Relaxed structures: P63/mmc Mg(10-10) on Pm-3m MgAu(110)

9 cells of Mg(10-10) on 10 of MgAu(110), with [1-211] along [1-1-3]; the film is strained by +1.5% and −0.4% in the plane and −0.1% along its normal. The learned potential PET-MAD placed the film on the substrate, for up to three pairs of terminations. DFT then relaxed up to 6 Å on each side of the interface, with the rest of the substrate held and the rest of the film rigid, and the same atoms of each slab alone.

The interface (Au50Mg140), relaxed in r2SCAN+rVV10:
190
Lattice="-9.7599 4.6009 0 -3.2533 -13.8026 0 0 0 36" pbc="T T F"
Mg -9.761 -9.202 6.519
Mg -6.507 -9.202 6.519
Mg -3.254 -9.202 6.519
Mg -9.761 -4.601 6.519
Mg -6.507 -4.601 6.519
Mg -3.254 -4.601 6.519
Mg -9.76 0 6.519
Mg -6.507 0 6.519
Mg -3.254 0 6.519
Mg -0.001 0 6.519
Au -4.88 -11.505 6.682
Au -11.386 -6.904 6.682
Au -8.133 -6.904 6.682
Au -4.88 -6.904 6.682
Au -1.626 -6.904 6.682
Au -8.133 -2.303 6.682
Au -4.88 -2.303 6.682
Au -1.626 -2.303 6.682
Au -8.133 2.298 6.682
Au -4.88 2.298 6.682
Mg -6.508 -11.502 8.878
Mg -3.255 -11.502 8.878
Au -11.39 -9.203 8.875
Au -8.136 -9.203 8.875
Au -4.883 -9.203 8.875
Mg -9.762 -6.901 8.878
Mg -6.508 -6.901 8.878
Mg -3.255 -6.901 8.878
Au -11.39 -4.602 8.875
Au -8.136 -4.602 8.875
Au -4.883 -4.602 8.875
Au -1.63 -4.602 8.875
Mg -9.762 -2.3 8.878
Mg -6.508 -2.3 8.878
Mg -3.255 -2.3 8.878
Au -8.136 -0.001 8.875
Au -4.883 -0.001 8.875
Au -1.63 -0.001 8.875
Mg -9.762 2.301 8.878
Mg -6.508 2.301 8.878
Au -4.88 -11.502 11.17
Mg -9.76 -9.202 11.17
Mg -6.507 -9.202 11.17
Mg -3.253 -9.202 11.17
Au -11.387 -6.901 11.17
Au -8.133 -6.901 11.17
Au -4.88 -6.901 11.17
Au -1.627 -6.901 11.17
Mg -9.76 -4.601 11.17
Mg -6.507 -4.601 11.17
Mg -3.253 -4.601 11.17
Au -8.133 -2.3 11.17
Au -4.88 -2.3 11.17
Au -1.627 -2.3 11.17
Mg -9.76 0 11.17
Mg -6.507 0 11.17
Mg -3.253 0 11.17
Mg 0 0 11.17
Au -8.133 2.3 11.17
Au -4.88 2.3 11.17
Au -11.393 -9.193 13.414
Au -8.102 -9.232 13.436
Au -4.864 -9.21 13.442
Au -11.368 -4.629 13.407
Au -4.874 -4.585 13.395
Au -1.65 -4.575 13.444
Au -8.154 0.046 13.414
Au -4.9 0.04 13.435
Mg -9.72 -6.9 13.493
Mg -6.498 -6.912 13.522
Mg -3.235 -6.901 13.474
Au -8.119 -4.59 13.451
Mg -9.761 -2.284 13.513
Mg -6.514 -2.279 13.5
Au -1.651 0.023 13.453
Mg -9.794 2.315 13.529
Mg -6.494 -11.494 13.571
Mg -3.243 -11.509 13.558
Mg -3.28 -2.263 13.557
Mg -6.534 2.322 13.565
Mg -9.738 -9.121 15.638
Mg -6.485 -9.197 15.704
Mg -3.163 -9.206 15.669
Mg -6.407 -4.675 15.661
Mg -9.804 -4.479 15.665
Mg -3.344 -4.544 15.674
Mg -9.745 -0.073 15.672
Mg -6.596 -0.001 15.677
Mg -3.302 0.066 15.71
Mg -9.761 4.563 15.664
Au -4.761 -6.956 15.858
Au -11.226 -6.798 15.91
Au -1.743 -6.788 15.917
Au -8.021 -2.428 15.94
Au -8.206 -11.394 15.988
Au -8.16 -6.774 15.963
Au -5.019 -2.302 15.959
Au -1.65 -2.332 15.997
Au -8.275 2.221 15.986
Au -4.796 -11.532 16.058
Mg -6.34 -7.191 18.026
Mg -9.788 -2.191 18.014
Mg -12.459 -7.685 18.087
Mg -8.083 -4.705 18.097
Mg -1.74 -4.252 18.119
Mg -3.498 -1.756 18.074
Mg -7.252 3.383 18.139
Mg -4.589 -9.803 18.175
Mg -5.328 0.868 18.173
Mg -3.197 -6.992 18.311
Mg -9.41 -7.46 18.376
Mg -6.628 -1.941 18.365
Mg -7.563 -10.061 18.534
Mg -11.195 -4.931 18.51
Mg -0.476 -1.456 18.467
Mg -8.385 0.612 18.52
Mg -5.597 -12.643 18.571
Mg -4.884 -4.443 18.551
Mg -11.195 -8.868 20.616
Mg -8.63 -3.23 20.646
Mg -3.256 -10.901 20.683
Mg -5.065 -8.302 20.65
Mg -6.842 -5.776 20.656
Mg -2.45 -2.765 20.677
Mg -10.386 -0.701 20.654
Mg -4.248 -0.231 20.67
Mg -6.105 2.345 20.697
Mg -8.133 -8.583 21.341
Mg -1.966 -8.078 21.34
Mg -9.929 -6.033 21.328
Mg -3.733 -5.544 21.341
Mg -6.301 -11.155 21.355
Mg -5.54 -3.001 21.365
Mg -7.317 -0.461 21.355
Mg -1.204 0.06 21.371
Mg -9.143 2.103 21.362
Mg -10.275 -10.161 23.309
Mg -4.13 -9.65 23.309
Mg -12.083 -7.605 23.309
Mg -5.938 -7.094 23.309
Mg -7.745 -4.538 23.309
Mg -1.6 -4.026 23.309
Mg -9.552 -1.981 23.309
Mg -3.407 -1.47 23.309
Mg -5.215 1.086 23.309
Mg -5.395 -12.461 24.214
Mg -7.203 -9.905 24.214
Mg -9.01 -7.349 24.214
Mg -2.865 -6.838 24.214
Mg -10.818 -4.793 24.214
Mg -4.672 -4.282 24.214
Mg -6.48 -1.726 24.214
Mg -0.335 -1.215 24.214
Mg -8.287 0.83 24.214
Mg -3.226 -10.925 26.069
Mg -11.178 -8.88 26.069
Mg -5.033 -8.369 26.069
Mg -6.84 -5.813 26.069
Mg -8.648 -3.257 26.069
Mg -2.503 -2.746 26.069
Mg -10.455 -0.701 26.069
Mg -4.31 -0.19 26.069
Mg -6.117 2.366 26.069
Mg -6.3 -11.184 26.912
Mg -8.107 -8.628 26.912
Mg -1.962 -8.116 26.912
Mg -9.915 -6.072 26.912
Mg -3.769 -5.56 26.912
Mg -5.577 -3.004 26.912
Mg -7.384 -0.448 26.912
Mg -1.239 0.063 26.912
Mg -9.191 2.108 26.912
Mg -10.277 -10.16 28.849
Mg -4.132 -9.648 28.849
Mg -12.085 -7.604 28.849
Mg -5.939 -7.092 28.849
Mg -7.747 -4.536 28.849
Mg -1.602 -4.025 28.849
Mg -9.554 -1.98 28.849
Mg -3.409 -1.469 28.849
Mg -5.216 1.087 28.849
Mg -5.396 -12.462 29.593
Mg -7.204 -9.906 29.593
Mg -9.011 -7.349 29.593
Mg -2.866 -6.838 29.593
Mg -10.819 -4.793 29.593
Mg -4.673 -4.282 29.593
Mg -6.481 -1.726 29.593
Mg -0.336 -1.215 29.593
Mg -8.288 0.83 29.593

The strained slab of P63/mmc Mg(10-10) alone (Mg90), relaxed in r2SCAN+rVV10:
90
Lattice="-9.7599 4.6009 0 -3.2533 -13.8026 0 0 0 25.6" pbc="T T F"
Mg -10.264 -10.151 6.975
Mg -4.12 -9.641 6.977
Mg -12.072 -7.596 6.974
Mg -5.925 -7.084 6.974
Mg -7.732 -4.529 6.971
Mg -1.588 -4.018 6.974
Mg -9.54 -1.973 6.976
Mg -3.398 -1.461 6.975
Mg -5.204 1.095 6.975
Mg -5.388 -12.452 7.706
Mg -7.194 -9.896 7.709
Mg -9.004 -7.337 7.71
Mg -2.855 -6.829 7.707
Mg -10.81 -4.783 7.709
Mg -4.662 -4.273 7.709
Mg -6.473 -1.716 7.707
Mg -0.327 -1.206 7.709
Mg -8.279 0.841 7.71
Mg -3.225 -10.926 9.655
Mg -11.178 -8.881 9.654
Mg -5.029 -8.366 9.655
Mg -6.841 -5.813 9.654
Mg -8.643 -3.259 9.654
Mg -2.503 -2.746 9.655
Mg -10.451 -0.7 9.654
Mg -4.306 -0.187 9.653
Mg -6.117 2.367 9.655
Mg -6.297 -11.178 10.489
Mg -8.104 -8.624 10.487
Mg -1.958 -8.112 10.489
Mg -9.913 -6.067 10.491
Mg -3.765 -5.556 10.488
Mg -5.574 -3 10.489
Mg -7.38 -0.444 10.489
Mg -1.237 0.067 10.489
Mg -9.191 2.111 10.489
Mg -10.273 -10.158 12.345
Mg -4.128 -9.647 12.345
Mg -12.081 -7.602 12.345
Mg -5.936 -7.09 12.345
Mg -7.743 -4.535 12.345
Mg -1.598 -4.023 12.345
Mg -9.55 -1.978 12.345
Mg -3.405 -1.467 12.345
Mg -5.212 1.089 12.345
Mg -5.393 -12.458 13.251
Mg -7.201 -9.902 13.251
Mg -9.008 -7.346 13.251
Mg -2.863 -6.835 13.251
Mg -10.816 -4.79 13.251
Mg -4.67 -4.279 13.251
Mg -6.478 -1.723 13.251
Mg -0.333 -1.212 13.251
Mg -8.285 0.833 13.251
Mg -3.224 -10.922 15.105
Mg -11.176 -8.877 15.105
Mg -5.031 -8.366 15.105
Mg -6.838 -5.81 15.105
Mg -8.646 -3.254 15.105
Mg -2.501 -2.743 15.105
Mg -10.453 -0.698 15.105
Mg -4.308 -0.187 15.105
Mg -6.115 2.369 15.105
Mg -6.298 -11.181 15.948
Mg -8.105 -8.625 15.948
Mg -1.96 -8.113 15.948
Mg -9.912 -6.068 15.948
Mg -3.767 -5.557 15.948
Mg -5.575 -3.001 15.948
Mg -7.382 -0.445 15.948
Mg -1.237 0.066 15.948
Mg -9.189 2.111 15.948
Mg -10.275 -10.156 17.885
Mg -4.13 -9.645 17.885
Mg -12.082 -7.6 17.885
Mg -5.937 -7.089 17.885
Mg -7.745 -4.533 17.885
Mg -1.6 -4.022 17.885
Mg -9.552 -1.977 17.885
Mg -3.407 -1.466 17.885
Mg -5.214 1.09 17.885
Mg -5.394 -12.459 18.629
Mg -7.202 -9.902 18.629
Mg -9.009 -7.346 18.629
Mg -2.864 -6.835 18.629
Mg -10.816 -4.79 18.629
Mg -4.671 -4.279 18.629
Mg -6.479 -1.723 18.629
Mg -0.334 -1.212 18.629
Mg -8.286 0.833 18.629
